Relaxed crystal structures

Y4V3SiO16 (Cm), relaxed in r2SCAN+U:
{"group": "Cm", "cell": {"a": 9.469, "b": 7.099, "c": 9.46, "beta": 97.17}, "sites": [["Si", "2a", -0.0005, 0, 0.0002], ["V", "2a", 0.4987, 0, 0.4995], ["V", "2a", 0.376, 0, 0.8748], ["V", "2a", 0.8731, 0, 0.3747], ["Y", "2a", 0.752, 0, 0.7516], ["Y", "2a", 0.2471, 0, 0.2479], ["Y", "2a", 0.1229, 0, 0.6282], ["Y", "2a", 0.6262, 0, 0.1218], ["O", "4b", 0.0818, 0.1785, 0.0818], ["O", "2a", 1.0069, 0, 0.8292], ["O", "2a", 0.8285, 0, 1.007], ["O", "4b", 0.5856, 0.1848, 0.5872], ["O", "2a", 0.5046, 0, 0.3199], ["O", "2a", 0.3194, 0, 0.5055], ["O", "4b", 0.7892, 0.3154, 0.7876], ["O", "2a", 0.3693, 0, 0.0535], ["O", "2a", 0.5558, 0, 0.8705], ["O", "4b", 0.2855, 0.3156, 0.2876], ["O", "2a", 0.8695, 0, 0.5549], ["O", "2a", 0.052, 0, 0.3684]]}

BaSrCa3V3O13 (P-3), relaxed in r2SCAN+U:
{"group": "P-3", "cell": {"a": 9.835, "c": 7.374}, "sites": [["Ba", "2d", "1/3", "2/3", 0.9953], ["Sr", "2d", "1/3", "2/3", 0.498], ["Ca", "6g", 0.2448, 0.9966, 0.2508], ["V", "6g", 0.383, 0.3602, 0.2584], ["O", "6g", 0.2841, 0.4624, 0.26], ["O", "6g", 0.5846, 0.4789, 0.2701], ["O", "6g", 0.3399, 0.248, 0.0676], ["O", "6g", 0.324, 0.2326, 0.434], ["O", "2c", 0, 0, 0.2399]]}

Sr3Ca2V3O13 (P21/m), relaxed in r2SCAN+U:
{"group": "P2_1/m", "cell": {"a": 9.937, "b": 7.282, "c": 9.842, "beta": 120}, "sites": [["Sr", "4f", 0.6705, 0.0004, 0.3388], ["Sr", "2e", 0.9881, 0.25, 0.2282], ["Ca", "2e", 0.2572, 0.25, -0.0007], ["Ca", "2e", 0.7502, 0.25, 0.7457], ["V", "2e", 0.3661, 0.25, 0.3902], ["V", "2e", 0.0319, 0.25, 0.6361], ["V", "2e", 0.609, 0.25, 0.9712], ["O", "2e", 0.4755, 0.25, 0.3005], ["O", "2e", 0.832, 0.25, 0.5318], ["O", "2e", 0.6881, 0.25, 0.17], ["O", "2e", 0.4758, 0.25, 0.5926], ["O", "2e", 0.1177, 0.25, 0.5216], ["O", "2e", 0.4086, 0.25, 0.8749], ["O", "4f", 0.2485, 0.0622, 0.3364], ["O", "4f", 0.1044, 0.0649, 0.7558], ["O", "4f", 0.6717, 0.0645, 0.9132], ["O", "2e", 0.0042, 0.25, 0.9758]]}

Sr3Ca2V3O13 (P-1), relaxed in r2SCAN+U:
{"group": "P-1", "cell": {"a": 9.896, "b": 7.222, "c": 9.791, "alpha": 90.23, "beta": 120.02, "gamma": 89.58}, "sites": [["Sr", "2i", 0.6652, 0.9879, 0.3295], ["Sr", "2i", 0.6655, 0.4875, 0.3474], ["Sr", "2i", 0.9904, 0.2423, 0.2267], ["Ca", "2i", 0.2487, 0.2333, 1.0004], ["Ca", "2i", 0.7619, 0.2325, 0.7569], ["V", "2i", 0.3699, 0.2531, 0.393], ["V", "2i", 0.0253, 0.2517, 0.6373], ["V", "2i", 0.609, 0.2641, 0.9745], ["O", "2i", 0.4703, 0.2433, 0.2931], ["O", "2i", 0.8264, 0.2319, 0.5298], ["O", "2i", 0.6946, 0.2577, 0.1748], ["O", "2i", 0.485, 0.2597, 0.5958], ["O", "2i", 0.1112, 0.2918, 0.5249], ["O", "2i", 0.408, 0.2861, 0.8806], ["O", "2i", 0.2529, 0.0655, 0.3497], ["O", "2i", 0.25, 0.4408, 0.335], ["O", "2i", 0.1137, 0.0563, 0.7406], ["O", "2i", 0.0701, 0.413, 0.7803], ["O", "2i", 0.6476, 0.0635, 0.9084], ["O", "2i", 0.6952, 0.4302, 0.9215], ["O", "2i", 0.0015, 0.1027, 0.9842]]}

Sr3Ca2V3O13 (P-1), relaxed in r2SCAN+U:
{"group": "P-1", "cell": {"a": 10.139, "b": 9.821, "c": 7.134, "alpha": 90.78, "beta": 86.96, "gamma": 120.94}, "sites": [["Ca", "2i", 0.3509, 0.6406, 0.0077], ["Ca", "2i", 0.3404, 0.6821, 0.4988], ["Sr", "2i", 0.248, 0.989, 0.2215], ["Sr", "2i", 0.0165, 0.2611, 0.2685], ["Sr", "2i", 0.7819, 0.7919, 0.2039], ["V", "2i", 0.4, 0.3751, 0.2824], ["V", "2i", 0.6222, 0.0283, 0.2637], ["V", "2i", 0.9811, 0.6131, 0.2348], ["O", "2i", 0.3123, 0.4866, 0.2817], ["O", "2i", 0.4987, 0.8278, 0.2502], ["O", "2i", 0.1705, 0.683, 0.1793], ["O", "2i", 0.5946, 0.4758, 0.3128], ["O", "2i", 0.5476, 0.1446, 0.206], ["O", "2i", 0.8912, 0.4254, 0.3291], ["O", "2i", 0.3861, 0.2955, 0.0651], ["O", "2i", 0.776, 0.0658, 0.1197], ["O", "2i", 0.8809, 0.6116, 0.0466], ["O", "2i", 0.2988, 0.2182, 0.4343], ["O", "2i", 0.6924, 0.0909, 0.4784], ["O", "2i", 0.9759, 0.7513, 0.3803], ["O", "2i", 0.0409, 0.0369, 0.0878]]}
